Relaxed point defects in Na2Sn2Ge2O7 (P-3)

Each is one defect in a periodic cell, named by the atoms that it adds and removes. Nearby atoms may have rearranged, and its site needn't be the most stable one. Unless it was free, the lattice is the bulk crystal's, which may come from another functional.

One O vacancy (Ge12Na12O41Sn12, charge +2), loosely relaxed in r2SCAN:
77
Lattice="8.2435 4.7594 0 0 9.5188 0 0 0 14.8682" pbc="T T T"
O 0.009 0.103 0.034
O 5.435 9.557 0
Sn 2.699 1.657 1.025
Sn 5.49 6.426 0.97
Sn 8.223 11.196 0.973
Ge 2.741 4.831 1.753
Ge 8.213 4.837 1.819
Ge 5.468 9.585 1.781
O 3.257 3.229 2.296
O 1.091 5.21 2.258
O 6.559 5.212 2.314
O 3.858 6.102 2.257
O 0.475 7.976 2.306
O 5.985 7.975 2.293
O 3.82 9.947 2.309
O 6.628 10.821 2.284
O 1.102 1.323 2.366
Na 0.002 3.345 3.066
Na 5.504 3.246 3.188
Na 2.696 8.01 3.202
Na 5.28 6.363 4.108
Na 2.861 11.104 4.188
Na 8.203 11.244 4.174
O 1.607 3.453 5.045
O 7.151 8.88 5.13
O 5.198 11.085 5.143
O 7.086 13.321 5.114
O 4.37 4.39 5.165
O 2.186 6.35 5.19
O 4.328 8.262 5.192
O 1.66 9.229 5.185
Ge 2.708 4.724 5.64
Ge 0.037 0.226 5.742
Ge 5.549 9.438 5.682
Sn 0.11 3.001 6.366
Sn 5.579 12.724 6.419
Sn 2.687 7.952 6.46
O 2.492 4.498 7.405
O 0.045 9.213 7.481
O 5.664 9.422 7.454
Sn 5.569 6.279 8.436
Sn 2.755 11.036 8.438
Sn 0.016 6.266 8.493
Ge 2.737 4.674 9.183
Ge 5.521 9.452 9.236
Ge 0.021 9.427 9.26
O 3.872 5.962 9.584
O 1.137 1.206 9.706
O 3.308 3.08 9.689
O 6.022 7.836 9.746
O 3.85 9.798 9.69
O 1.113 5.033 9.775
O 6.611 5.053 9.756
O 0.531 7.823 9.796
O 6.636 10.713 9.766
Na 0 3.133 10.721
Na 2.77 7.867 10.674
Na 5.503 12.649 10.696
Na 0.001 6.346 11.692
Na 5.518 6.333 11.658
Na 2.748 11.088 11.658
O 4.398 4.406 12.543
O 1.609 3.506 12.573
O 2.241 6.38 12.55
O 7.729 6.383 12.587
O 4.361 8.277 12.562
O 1.648 9.174 12.592
O 7.15 9.174 12.599
O 4.975 11.141 12.569
O 7.111 13.039 12.618
Ge 0 0.018 13.117
Ge 2.747 4.767 13.058
Ge 5.49 9.532 13.086
Sn 0.008 3.181 13.878
Sn 5.473 3.186 13.868
Sn 2.754 7.933 13.859
O 2.764 4.775 14.842

One O vacancy (Ge12Na12O41Sn12, charge +1, atomic moments summing to 0.7 μB), loosely relaxed in r2SCAN:
77
Lattice="8.2435 4.7594 0 0 9.5188 0 0 0 14.8682" pbc="T T T"
O 0.005 0.102 0.034
O 5.433 9.557 0.004
Sn 2.704 1.651 1.007
Sn 5.486 6.42 0.958
Sn 8.219 11.191 0.958
Ge 2.74 4.827 1.76
Ge 8.214 4.834 1.82
Ge 5.468 9.58 1.787
O 3.252 3.225 2.304
O 1.091 5.211 2.264
O 6.561 5.208 2.321
O 3.859 6.093 2.268
O 0.474 7.973 2.305
O 5.986 7.97 2.297
O 3.822 9.941 2.318
O 6.628 10.814 2.293
O 1.104 1.317 2.368
Na 0.01 3.342 3.062
Na 5.503 3.241 3.189
Na 2.695 8.008 3.198
Na 5.284 6.362 4.104
Na 2.848 11.097 4.182
Na 8.205 11.247 4.168
O 1.604 3.453 5.04
O 7.148 8.892 5.115
O 5.185 11.088 5.141
O 7.09 13.3 5.12
O 4.369 4.395 5.156
O 2.181 6.346 5.174
O 4.324 8.267 5.173
O 1.652 9.216 5.17
Ge 2.706 4.724 5.629
Ge 0.034 0.223 5.745
Ge 5.544 9.44 5.671
Sn 0.103 3.022 6.377
Sn 5.574 12.726 6.426
Sn 2.682 7.949 6.454
O 2.492 4.504 7.398
O 5.661 9.417 7.446
O 0.062 9.196 7.487
Sn 5.564 6.282 8.423
Sn 2.756 11.038 8.423
Sn 0.008 6.279 8.479
Ge 2.731 4.676 9.18
Ge 5.517 9.454 9.232
Ge 0.022 9.428 9.263
O 3.868 5.962 9.583
O 1.135 1.212 9.706
O 3.304 3.084 9.691
O 6.608 5.054 9.749
O 6.022 7.838 9.742
O 3.847 9.795 9.689
O 1.107 5.036 9.769
O 0.529 7.825 9.806
O 6.628 10.717 9.765
Na 0.001 3.139 10.732
Na 2.768 7.869 10.687
Na 5.503 12.653 10.706
Na 0.003 6.345 11.694
Na 5.525 6.337 11.663
Na 2.753 11.089 11.658
O 4.406 4.411 12.547
O 1.616 3.508 12.575
O 2.245 6.38 12.553
O 7.734 6.385 12.588
O 4.366 8.279 12.562
O 1.656 9.179 12.597
O 7.154 9.178 12.601
O 4.979 11.143 12.571
O 7.115 13.043 12.615
Ge 0.006 0.02 13.115
Ge 2.753 4.768 13.06
Ge 5.495 9.534 13.087
Sn 0.013 3.184 13.905
Sn 5.481 3.188 13.892
Sn 2.762 7.934 13.885
O 2.769 4.776 14.847

One Ge vacancy (Ge11Na12O42Sn12, charge -4), loosely relaxed in r2SCAN:
77
Lattice="8.2435 4.7594 0 0 9.5188 0 0 0 14.8682" pbc="T T T"
Sn 2.441 1.526 1.124
Sn 5.655 6.139 1.113
Sn 0.068 6.646 1.133
Ge 5.483 9.523 1.74
Ge 2.725 4.765 1.768
O 3.491 3.233 2.18
O 1.019 4.875 2.191
O 3.672 6.192 2.182
O 5.987 7.931 2.272
O 3.855 9.879 2.281
O 6.609 10.747 2.292
O 1.281 1.407 2.646
O 6.34 5.163 2.614
O 0.558 7.706 2.654
Na 8.108 7.716 3.05
Na 2.606 8.16 3.063
Na 5.73 12.688 3.066
Na 2.887 1.729 4.096
Na 0.059 6.14 4.098
Na 5.301 6.393 4.094
O 7.63 6.381 5.143
O 7.146 12.929 5.145
O 4.369 8.257 5.227
O 1.727 9.242 5.154
O 7.163 9.165 5.225
O 4.971 11.128 5.232
O 1.651 3.485 5.268
O 4.418 4.447 5.282
O 2.196 6.354 5.288
Ge 0.006 9.514 5.398
Ge 5.504 9.517 5.689
Ge 2.756 4.758 5.765
Sn 8.233 7.853 6.461
Sn 2.709 7.989 6.472
Sn 5.581 12.703 6.47
O 8.237 14.274 7.281
O 5.508 9.513 7.49
O 2.752 4.741 7.558
Sn 2.779 1.609 8.412
Sn 5.449 6.37 8.414
Sn 8.234 11.058 8.411
Ge 8.237 4.756 9.055
Ge 2.743 4.754 9.337
Ge 5.493 9.516 9.273
O 1.106 1.259 9.608
O 6.585 5.082 9.608
O 0.536 7.921 9.605
O 3.829 9.867 9.746
O 3.266 3.132 9.798
O 1.075 5.111 9.791
O 3.889 6.015 9.797
O 6.019 7.9 9.752
O 6.631 10.776 9.755
Na 0.008 3.154 10.733
Na 5.513 3.189 10.734
Na 2.736 7.936 10.726
Na 5.5 6.357 11.749
Na 2.773 11.099 11.739
Na 8.24 11.094 11.743
O 7.773 6.375 12.398
O 1.657 9.126 12.383
O 7.093 13.058 12.403
O 1.622 3.509 12.509
O 4.406 4.404 12.522
O 2.243 6.364 12.504
O 4.358 8.292 12.511
O 7.156 9.145 12.528
O 5.016 11.135 12.521
Ge 0.02 9.519 13.025
Ge 2.754 4.759 13.068
Ge 5.509 9.52 13.057
Sn 0.009 3.064 13.886
Sn 2.68 7.987 13.877
Sn 5.603 12.729 13.888
O 0.046 9.524 14.74
O 2.709 4.773 14.813
O 5.485 9.538 14.815

One Ge vacancy (Ge11Na12O42Sn12, charge -3, atomic moments summing to 0.8 μB), loosely relaxed in r2SCAN:
77
Lattice="8.2435 4.7594 0 0 9.5188 0 0 0 14.8682" pbc="T T T"
Sn 5.696 6.132 1.139
Sn 2.457 1.531 1.151
Sn 0.054 6.635 1.158
Ge 2.731 4.774 1.731
Ge 5.481 9.518 1.741
O 3.474 3.226 2.142
O 1.025 4.909 2.162
O 3.712 6.175 2.155
O 5.99 7.925 2.274
O 3.847 9.878 2.276
O 6.604 10.751 2.289
O 1.255 1.435 2.64
O 6.374 5.137 2.638
O 0.587 7.722 2.647
Na 8.107 7.764 3.116
Na 2.65 8.129 3.115
Na 5.704 12.677 3.125
Na 2.857 1.718 4.142
Na 0.061 6.179 4.145
Na 5.326 6.372 4.144
O 1.638 3.499 5.244
O 7.642 6.38 5.155
O 4.363 8.264 5.203
O 1.714 9.235 5.159
O 7.16 9.163 5.201
O 4.975 11.128 5.21
O 7.144 12.938 5.157
O 4.41 4.43 5.259
O 2.209 6.358 5.265
Ge 0.003 9.516 5.462
Ge 5.504 9.516 5.675
Ge 2.754 4.759 5.752
Sn 8.231 7.872 6.462
Sn 2.719 7.983 6.469
Sn 5.565 12.695 6.469
O 8.235 4.756 7.315
O 2.751 4.739 7.541
O 5.509 9.51 7.474
Sn 2.771 1.607 8.414
Sn 5.455 6.361 8.416
Sn 8.236 11.063 8.412
Ge 8.237 4.755 9.092
Ge 2.743 4.754 9.321
Ge 5.493 9.514 9.257
O 1.109 1.26 9.627
O 6.583 5.084 9.63
O 0.534 7.915 9.623
O 6.014 7.9 9.748
O 3.833 9.868 9.74
O 3.267 3.134 9.79
O 1.077 5.109 9.783
O 3.888 6.012 9.789
O 6.631 10.769 9.75
Na 0.003 3.151 10.714
Na 5.514 3.184 10.714
Na 2.735 7.936 10.699
Na 5.494 6.352 11.697
Na 2.773 11.1 11.684
Na 8.236 11.092 11.689
O 7.756 6.376 12.407
O 1.658 9.137 12.373
O 7.094 13.047 12.413
O 1.621 3.497 12.516
O 4.409 4.405 12.532
O 2.229 6.369 12.502
O 4.357 8.277 12.537
O 5.008 11.134 12.544
O 7.159 9.147 12.558
Ge 2.748 4.762 13.047
Ge 0.02 9.519 13.013
Ge 5.503 9.516 13.067
Sn 0.008 3.056 13.871
Sn 2.654 7.997 13.854
Sn 5.603 12.732 13.869
O 0.076 9.516 14.73
O 2.696 4.795 14.792
O 5.475 9.528 14.826

One Sn vacancy (Ge12Na12O42Sn11, charge -2), relaxed in r2SCAN:
77
Lattice="8.2435 4.7594 0 0 9.5188 0 0 0 14.8682" pbc="T T T"
Sn 5.467 6.348 0.99
Sn 0 6.362 0.986
Sn 2.745 11.089 0.988
Ge 2.728 4.745 1.794
Ge 8.229 4.775 1.796
Ge 5.505 9.517 1.796
O 3.339 3.148 2.214
O 6.543 5.05 2.222
O 6.586 10.84 2.218
O 1.134 1.259 2.278
O 1.073 5.108 2.269
O 3.85 6.021 2.284
O 0.534 7.924 2.279
O 6.013 7.901 2.273
O 3.836 9.845 2.28
Na 2.747 7.936 3.317
Na 5.492 3.176 3.379
Na 0 3.177 3.78
Na 0.084 6.316 4.282
Na 5.487 6.44 4.287
Na 2.677 11.053 4.286
O 1.841 3.466 4.971
O 7.576 6.204 4.99
O 7.065 9.395 4.961
O 1.625 9.107 5.146
O 4.538 4.534 5.233
O 2.298 6.37 5.154
O 4.324 8.333 5.151
O 4.799 11.191 5.249
O 7.154 12.857 5.235
Ge 2.793 4.717 5.608
Ge 8.193 4.751 5.612
Ge 5.511 9.584 5.613
Sn 5.504 3.184 6.498
Sn 2.748 7.933 6.456
O 2.821 4.79 7.431
O 0.039 9.439 7.432
O 5.437 9.543 7.433
Sn 0.005 6.36 8.376
Sn 5.48 6.352 8.371
Sn 2.751 11.095 8.383
Ge 2.752 4.752 9.194
Ge 8.235 4.761 9.196
Ge 5.501 9.525 9.197
O 1.118 1.267 9.716
O 3.255 3.144 9.74
O 1.09 5.094 9.705
O 6.585 5.126 9.725
O 3.888 6 9.745
O 6.032 7.914 9.709
O 6.647 10.762 9.738
O 0.504 7.913 9.752
O 3.852 9.884 9.752
Na 0.002 3.178 10.644
Na 5.499 3.174 10.61
Na 2.753 7.935 10.62
Na 2.754 1.592 11.576
Na 0.002 6.344 11.571
Na 5.502 6.343 11.564
O 4.373 8.263 12.55
O 1.622 3.508 12.561
O 4.41 4.413 12.56
O 2.231 6.371 12.552
O 7.728 6.37 12.564
O 1.667 9.175 12.557
O 7.161 9.173 12.566
O 4.983 11.127 12.561
O 7.12 13.029 12.555
Ge 2.756 4.765 13.072
Ge 0.011 9.521 13.073
Ge 5.503 9.518 13.074
Sn 0.012 3.172 13.883
Sn 2.761 7.931 13.869
Sn 5.508 12.693 13.873
O 2.735 4.782 14.855
O 0.018 9.523 14.857
O 5.484 9.5 14.856

One Sn vacancy (Ge12Na12O42Sn11, charge -1, atomic moments summing to 0.8 μB), relaxed in r2SCAN:
77
Lattice="8.2435 4.7594 0 0 9.5188 0 0 0 14.8682" pbc="T T T"
Sn 0.002 6.355 0.985
Sn 5.467 6.359 0.987
Sn 2.736 11.091 0.982
Ge 2.728 4.749 1.794
Ge 8.23 4.777 1.79
Ge 5.501 9.515 1.793
O 3.325 3.149 2.223
O 6.547 5.059 2.224
O 6.592 10.825 2.233
O 1.134 1.255 2.291
O 1.08 5.118 2.291
O 3.859 6.012 2.3
O 0.52 7.924 2.286
O 6.002 7.904 2.294
O 3.836 9.856 2.287
Na 5.494 3.173 3.28
Na 2.741 7.935 3.26
Na 8.243 7.93 3.756
Na 0.077 6.314 4.241
Na 5.474 6.424 4.241
Na 2.682 11.053 4.231
O 1.831 3.434 5.011
O 7.544 6.219 5.004
O 7.111 9.383 5.015
O 1.615 9.121 5.137
O 4.511 4.52 5.246
O 2.276 6.367 5.181
O 4.338 8.31 5.167
O 4.818 11.152 5.231
O 7.149 12.864 5.237
Ge 2.76 4.709 5.633
Ge 8.184 4.774 5.609
Ge 5.541 9.547 5.628
Sn 2.736 7.956 6.418
Sn 5.488 12.672 6.412
O 2.823 4.791 7.443
O 0.029 9.427 7.42
O 5.43 9.555 7.44
Sn 5.472 6.349 8.389
Sn 0.001 6.379 8.396
Sn 2.799 11.091 8.408
Ge 0.001 0.01 9.182
Ge 2.746 4.759 9.206
Ge 5.514 9.519 9.204
O 1.136 1.285 9.662
O 3.266 3.146 9.727
O 1.077 5.1 9.689
O 6.589 5.12 9.702
O 3.883 6.008 9.747
O 0.518 7.925 9.74
O 6.046 7.905 9.695
O 6.642 10.781 9.724
O 3.862 9.876 9.754
Na 0.006 3.175 10.665
Na 5.505 3.18 10.672
Na 2.75 7.933 10.665
Na 2.76 1.595 11.614
Na 5.502 6.346 11.6
Na 0.002 6.352 11.605
O 2.237 6.374 12.546
O 4.37 8.274 12.54
O 1.665 9.172 12.544
O 1.622 3.517 12.555
O 4.409 4.411 12.568
O 7.737 6.372 12.553
O 7.159 9.171 12.561
O 4.989 11.131 12.568
O 7.116 13.036 12.559
Ge 2.755 4.769 13.079
Ge 0.014 9.524 13.075
Ge 5.504 9.519 13.079
Sn 0.013 3.174 13.883
Sn 2.762 7.936 13.87
Sn 5.51 12.695 13.889
O 2.719 4.804 14.86
O 0.042 9.531 14.856
O 5.479 9.479 14.86

One interstitial O atom (Ge12Na12O43Sn12, charge -2), loosely relaxed in r2SCAN:
79
Lattice="8.2435 4.7594 0 0 9.5188 0 0 0 14.8682" pbc="T T T"
O 5.928 9.454 0.119
Sn 2.632 1.702 0.839
Sn 8.24 11.141 0.846
Sn 5.507 6.558 1.034
O 3.693 9.67 1.635
Ge 2.778 4.8 1.725
Ge 0.007 0.035 1.773
Ge 5.426 9.695 2.116
O 6.685 10.981 2.135
O 3.29 3.178 2.225
O 1.091 5.107 2.156
O 0.559 7.947 2.235
O 1.123 1.313 2.278
O 6.594 5.171 2.261
O 3.87 6.062 2.303
O 5.979 8.009 2.439
Na 5.497 3.196 3.239
Na 2.768 8.038 3.188
Na 8.228 7.964 3.26
O 4.941 10.33 3.799
Na 8.214 11.153 4.098
Na 5.433 6.366 4.213
Na 2.8 1.657 4.257
O 1.541 3.502 5.108
O 4.357 4.356 5.109
O 2.16 6.343 5.141
O 1.606 9.179 5.13
O 7.122 9.269 5.104
O 7.612 6.371 5.206
O 4.314 8.167 5.219
O 7.064 13.014 5.19
Ge 5.378 9.614 5.448
Ge 2.697 4.726 5.607
Ge 8.205 4.773 5.674
O 4.646 11.096 6.196
Sn 2.708 7.911 6.453
Sn 8.088 8.035 6.47
Sn 5.489 3.38 6.641
O 5.77 9.029 7.331
O 2.836 4.7 7.402
O 0.056 9.49 7.468
Sn 2.653 1.554 8.341
Sn 5.482 6.328 8.421
Sn 8.24 11.092 8.36
Ge 5.516 9.418 9.049
Ge 2.737 4.71 9.191
Ge 8.228 14.241 9.26
O 3.853 9.814 9.537
O 6.589 10.731 9.595
O 3.272 3.101 9.691
O 1.067 5.051 9.664
O 3.842 5.978 9.726
O 0.491 7.854 9.742
O 1.128 1.184 9.81
O 6.578 5.078 9.768
O 5.972 7.862 9.794
Na 5.509 12.647 10.642
Na 2.787 7.942 10.655
Na 8.217 7.905 10.675
Na 0.027 6.315 11.592
Na 5.516 6.38 11.631
Na 2.808 11.085 11.601
O 1.661 3.525 12.528
O 4.458 4.386 12.502
O 2.292 6.373 12.493
O 7.195 9.165 12.533
O 7.742 6.381 12.573
O 1.704 9.177 12.552
O 7.163 13.032 12.554
O 4.424 8.299 12.681
O 5.021 11.106 12.675
Ge 2.809 4.768 13.018
Ge 0.049 9.536 13.06
Ge 5.596 9.516 13.248
Sn 0.039 3.206 13.88
Sn 5.545 3.21 13.887
Sn 2.764 7.906 13.899
O 2.94 4.847 14.804
O 0.1 9.561 14.846

One interstitial Na atom (Ge12Na13O42Sn12, charge +1), relaxed in r2SCAN:
79
Lattice="8.2435 4.7594 0 0 9.5188 0 0 0 14.8682" pbc="T T T"
Sn 5.45 6.349 0.946
Sn 0.04 6.271 0.959
Sn 2.667 11.019 0.961
Na 5.46 12.554 1.402
Ge 8.214 14.198 1.745
Ge 2.769 4.715 1.769
Ge 5.46 9.487 1.768
O 6.509 4.933 2.191
O 1.056 1.208 2.267
O 3.351 3.103 2.252
O 1.103 5.019 2.255
O 3.893 5.966 2.316
O 0.498 7.841 2.294
O 6.021 7.889 2.252
O 3.808 9.834 2.295
O 6.578 10.784 2.262
Na 2.725 7.905 3.264
Na 8.23 7.905 3.259
Na 5.5 3.236 3.736
Na 0.029 6.338 4.235
Na 2.74 11.048 4.228
Na 5.438 6.397 4.256
O 1.63 3.497 5.097
O 2.263 6.358 5.108
O 7.701 6.356 5.091
O 4.342 8.315 5.114
O 1.622 9.137 5.107
O 7.141 9.176 5.101
O 4.433 4.428 5.311
O 4.957 11.16 5.276
O 7.097 12.995 5.294
Ge 2.733 4.752 5.675
Ge 8.238 4.773 5.667
Ge 5.504 9.524 5.671
Sn 2.74 7.932 6.441
Sn 8.242 7.926 6.43
Sn 5.496 12.682 6.65
O 0.072 0.15 7.441
O 2.555 4.777 7.448
O 5.561 9.423 7.447
Sn 2.708 1.585 8.401
Sn -0.001 6.331 8.409
Sn 5.483 6.378 8.397
Ge 0 0.019 9.224
Ge 2.715 4.77 9.231
Ge 5.486 9.509 9.232
O 3.249 3.155 9.703
O 6.578 5.123 9.696
O 3.86 6.028 9.695
O 0.528 7.919 9.685
O 3.821 9.863 9.696
O 6.627 10.761 9.724
O 1.135 1.26 9.77
O 1.071 5.125 9.775
O 5.999 7.902 9.758
Na 5.491 3.176 10.449
Na 2.74 7.942 10.659
Na 8.233 7.931 10.685
Na 2.746 1.592 11.566
Na 0.01 6.317 11.576
Na 5.503 6.352 11.563
O 4.356 4.419 12.379
O 4.993 11.066 12.386
O 7.168 13.051 12.366
O 1.614 3.484 12.615
O 2.193 6.365 12.616
O 7.718 6.361 12.607
O 4.383 8.216 12.597
O 1.704 9.178 12.572
O 7.168 9.163 12.618
Ge 0.033 9.503 13.031
Ge 2.752 4.754 13.059
Ge 5.495 9.504 13.054
Sn 5.517 12.693 13.542
Sn 0.002 3.153 13.908
Sn 2.76 7.927 13.896
O 2.959 4.716 14.85
O 5.395 9.685 14.848
O 8.228 14.094 14.823

One interstitial Ge atom (Ge13Na12O42Sn12, charge +4), loosely relaxed in r2SCAN:
79
Lattice="8.2435 4.7594 0 0 9.5188 0 0 0 14.8682" pbc="T T T"
O 5.231 9.846 0.072
Sn 5.087 6.605 0.794
Sn 2.806 1.716 0.865
Sn 8.068 11.053 0.961
Ge 7.835 4.952 1.275
Ge 2.627 4.805 1.772
Ge 5.313 9.621 1.846
O 6.262 5.23 1.927
O 0.757 1.365 2.225
O 3.152 3.202 2.301
O 0.967 5.179 2.283
O 3.728 6.072 2.275
O 5.742 7.973 2.273
O 3.655 10.003 2.38
O 6.567 10.756 2.379
O 0.168 8.413 2.473
Na 7.967 8.146 3.086
Na 5.526 3.22 3.161
Na 3.081 7.862 3.437
Ge 0.609 9.753 3.606
Na 5.415 6.216 4.089
Na 3.144 1.909 4.244
Na 0.025 6.078 4.31
O 7.712 5.733 4.799
O 1.576 9.095 4.955
O 4.444 4.11 5.111
O 2.349 6.241 5.095
O 7.178 8.866 5.138
O 1.629 3.401 5.225
O 5.067 10.889 5.196
O 4.439 8.007 5.315
O 7.248 12.588 5.452
Ge 2.836 4.626 5.63
Ge 5.561 9.297 5.741
Ge 8.223 13.916 5.98
Sn 0.085 3.222 6.613
Sn 5.432 12.406 6.577
Sn 2.955 7.48 6.686
O 2.899 5.023 7.397
O 0.163 0.293 7.541
O 5.819 9.433 7.497
Sn 2.807 11.081 8.418
Sn 0.029 6.3 8.465
Sn 5.586 6.354 8.519
Ge 2.831 4.766 9.219
Ge 5.582 9.488 9.288
Ge 0.096 9.526 9.354
O 3.373 3.154 9.649
O 1.156 5.044 9.683
O 0.626 7.891 9.696
O 3.898 9.826 9.663
O 1.221 1.284 9.79
O 6.659 5.077 9.76
O 3.933 6.029 9.76
O 6.102 7.891 9.825
O 6.7 10.755 9.797
Na 5.528 12.693 10.643
Na 0.072 3.193 10.705
Na 2.815 7.954 10.677
Na 2.799 1.677 11.583
Na 8.241 11.105 11.635
Na 5.451 6.431 11.677
O 1.685 9.24 12.39
O 7.102 13.076 12.438
O 4.355 4.491 12.542
O 7.668 6.452 12.533
O 1.569 3.557 12.579
O 2.171 6.433 12.594
O 4.367 8.354 12.598
O 4.951 11.22 12.554
Ge 0.015 0.062 12.804
O 7.142 9.317 12.787
Ge 2.703 4.821 13.065
Ge 5.443 9.632 13.141
Sn 5.505 3.284 13.784
Sn 2.691 8.036 13.821
Sn 8.236 7.944 13.884
O 0.28 9.455 14.615
O 2.708 4.74 14.866

One interstitial Ge atom (Ge13Na12O42Sn12, charge +2), loosely relaxed in r2SCAN:
79
Lattice="8.2435 4.7594 0 0 9.5188 0 0 0 14.8682" pbc="T T T"
O 5.128 9.476 0.111
Sn 5.395 6.356 0.783
Sn 2.7 1.571 0.868
Sn 8.045 10.901 0.906
Ge 2.584 4.641 1.645
Ge 8.03 14.126 1.582
Ge 5.338 9.402 1.882
O 3.795 5.843 1.965
O 6.451 5.098 2.121
O 0.161 7.765 2.183
O 3.057 3.059 2.289
O 0.99 5.071 2.257
O 6.536 10.59 2.338
O 1.177 0.709 2.371
O 5.745 7.76 2.368
O 3.739 9.973 2.471
Ge 2.212 8.744 3.111
Na 5.447 12.596 3.091
Na 8.215 8.136 3.414
Na 3.968 6.849 3.827
Na 6.147 5.889 4.173
Na 0.047 6.416 4.205
Na 2.923 1.967 4.372
O 1.813 9.366 4.997
O 7.198 13.344 5.009
O 4.425 4.594 5.056
O 5.137 11.312 5.12
O 1.659 3.704 5.242
O 7.948 6.565 5.219
O 4.45 8.475 5.214
O 7.251 9.31 5.226
O 2.282 6.536 5.327
Ge 0.168 0.169 5.656
Ge 5.606 9.707 5.71
Ge 2.821 4.911 5.766
Sn 5.622 3.38 6.41
Sn 0.082 3.361 6.59
Sn 2.903 8.122 6.584
O 0.352 9.437 7.389
O 3.061 4.807 7.512
O 5.523 9.761 7.483
Sn 2.803 1.686 8.43
Sn 5.481 6.464 8.41
Sn 0.012 6.415 8.454
Ge 0.061 0.056 9.179
Ge 2.81 4.825 9.294
Ge 5.516 9.614 9.273
O 6.617 5.144 9.565
O 1.156 1.334 9.693
O 1.132 5.158 9.711
O 6.037 7.992 9.728
O 3.847 9.934 9.746
O 3.312 3.207 9.784
O 3.933 6.095 9.79
O 0.534 7.976 9.75
O 6.67 10.84 9.796
Na 5.524 3.25 10.647
Na 8.239 7.951 10.608
Na 2.73 7.982 10.677
Na 2.711 1.587 11.58
Na 5.409 6.417 11.627
Na 8.162 11.066 11.656
O 1.472 3.476 12.434
O 7.621 6.353 12.453
O 1.582 9.145 12.503
O 7.015 12.99 12.549
O 4.318 4.413 12.564
O 2.108 6.324 12.601
O 4.245 8.248 12.613
O 7.015 9.183 12.701
O 4.839 11.112 12.674
Ge 8.161 4.75 12.936
Ge 2.627 4.689 12.995
Ge 5.351 9.5 13.176
Sn 8.176 7.856 13.828
Sn 5.41 3.191 13.869
Sn 2.603 7.908 13.869
O 8.236 4.89 14.742
O 2.503 4.365 14.763

One interstitial Ge atom (Ge13Na12O42Sn12, charge +1, atomic moments summing to 0.5 μB), loosely relaxed in r2SCAN:
79
Lattice="8.2435 4.7594 0 0 9.5188 0 0 0 14.8682" pbc="T T T"
O 5.243 9.271 0.055
Sn 2.832 1.776 0.67
Sn 5.405 6.334 0.766
Sn 8.013 10.893 0.87
Ge 8.053 14.127 1.597
Ge 2.576 4.692 1.692
Ge 5.319 9.376 1.829
O 3.799 5.884 1.996
O 6.462 5.095 2.12
O 0.135 7.731 2.135
O 3.076 3.114 2.302
O 0.958 5.089 2.26
O 6.503 10.579 2.297
O 5.764 7.759 2.379
O 3.715 9.949 2.391
O 1.133 0.699 2.462
Ge 2.232 8.804 3.048
Na 5.426 12.575 3.004
Na 8.128 8.122 3.329
Na 3.967 6.915 3.834
Na 6.134 5.866 4.135
Na 0.055 6.431 4.133
Na 2.885 1.985 4.301
O 7.209 13.346 5.02
O 4.428 4.63 5.088
O 1.834 9.402 5.066
O 5.116 11.326 5.102
O 1.664 3.721 5.233
O 7.924 6.579 5.201
O 7.244 9.338 5.205
O 2.281 6.554 5.34
O 4.454 8.48 5.254
Ge 0.171 0.192 5.653
Ge 5.603 9.731 5.703
Ge 2.815 4.928 5.778
Sn 5.626 3.387 6.392
Sn 0.074 3.375 6.556
Sn 2.88 8.152 6.586
O 0.256 9.506 7.405
O 2.991 4.807 7.532
O 5.543 9.805 7.479
Sn 2.794 1.701 8.45
Sn 5.484 6.456 8.427
Sn 0.02 6.421 8.471
Ge 0.05 0.074 9.202
Ge 2.8 4.834 9.319
Ge 5.523 9.627 9.266
O 6.611 5.157 9.618
O 1.153 1.347 9.714
O 1.126 5.169 9.749
O 0.549 7.993 9.742
O 6.047 8.004 9.709
O 3.855 9.946 9.745
O 3.314 3.218 9.8
O 3.927 6.104 9.8
O 6.673 10.851 9.801
Na 5.516 3.22 10.73
Na 2.735 7.994 10.693
Na 8.22 7.953 10.689
Na 2.723 1.575 11.628
Na 5.416 6.365 11.661
Na 8.153 11.043 11.694
O 1.486 3.428 12.5
O 7.629 6.304 12.474
O 1.585 9.116 12.498
O 4.304 4.359 12.591
O 2.113 6.302 12.587
O 4.251 8.235 12.555
O 7.05 9.107 12.64
O 7.026 12.935 12.554
O 4.908 11.081 12.657
Ge 2.621 4.672 13.019
Ge 8.157 14.214 12.959
Ge 5.397 9.455 13.128
Sn 8.16 7.783 13.885
Sn 2.632 7.894 13.855
Sn 5.396 3.161 13.95
O 0.02 0.082 14.749
O 2.513 4.438 14.799
